Relaxed structures: Fm-3m PbF2(111) on R-3m Bi2Se3(0001)

1 cell of PbF2(111) on 1 of Bi2Se3(0001), with [1-10] along [1-210]; the film is strained by −0.5% and −0.5% in the plane and +0.6% along its normal. The learned potential PET-MAD placed the film on the substrate, for up to three pairs of terminations. DFT then relaxed up to 6 Å on each side of the interface, with the rest of the substrate held and the rest of the film rigid, and the same atoms of each slab alone.

The interface (6 Bi, 12 F, 6 Pb and 9 Se atoms), relaxed in r2SCAN+rVV10:
33
Lattice="4.1476 0 0 -2.0738 3.5919 0 0 0 60.48" pbc="T T F"
Se 0.008 0.007 6.616
Bi 2.08 1.204 8.155
Se 0.005 2.398 10.091
Bi 0 0 12.01
Se 2.074 1.197 13.569
Se 0 2.395 16.316
Bi 0 0 17.875
Se 2.074 1.197 19.81
Bi 0 2.395 21.745
Se 0 0 23.304
Se 2.074 1.197 26.051
Bi 0 2.395 27.61
Se 2.069 3.59 29.551
Bi 2.063 1.193 31.486
Se -0.009 2.39 33.025
F 2.038 1.177 35.4
Pb 2.035 3.57 36.045
F -0.038 2.374 36.964
F 2.033 3.569 38.499
Pb -0.041 2.372 39.422
F 2.032 1.174 40.291
F -0.042 2.372 41.989
Pb 2.032 1.174 42.852
F 2.032 3.569 43.715
F 2.032 1.175 45.413
Pb 2.032 3.569 46.276
F -0.042 2.372 47.139
F 2.032 3.569 48.836
Pb -0.045 2.375 49.717
F 2.034 1.177 50.649
F -0.042 2.377 52.188
Pb 2.027 1.179 53.124
F 2.032 3.576 53.812

The strained slab of Fm-3m PbF2(111) alone (12 F and 6 Pb atoms), relaxed in r2SCAN+rVV10:
18
Lattice="4.1476 0 0 -2.0738 3.5919 0 0 0 32" pbc="T T F"
F 2.027 1.171 6.795
Pb 2.025 3.564 7.471
F -0.046 2.37 8.391
F 2.027 3.567 9.92
Pb -0.047 2.37 10.854
F 2.027 1.173 11.725
F -0.046 2.37 13.423
Pb 2.028 1.173 14.286
F 2.028 3.568 15.149
F 2.028 1.173 16.847
Pb 2.028 3.568 17.71
F -0.046 2.37 18.573
F 2.028 3.568 20.27
Pb -0.049 2.373 21.151
F 2.029 1.176 22.083
F -0.047 2.376 23.622
Pb 2.022 1.178 24.558
F 2.027 3.574 25.247
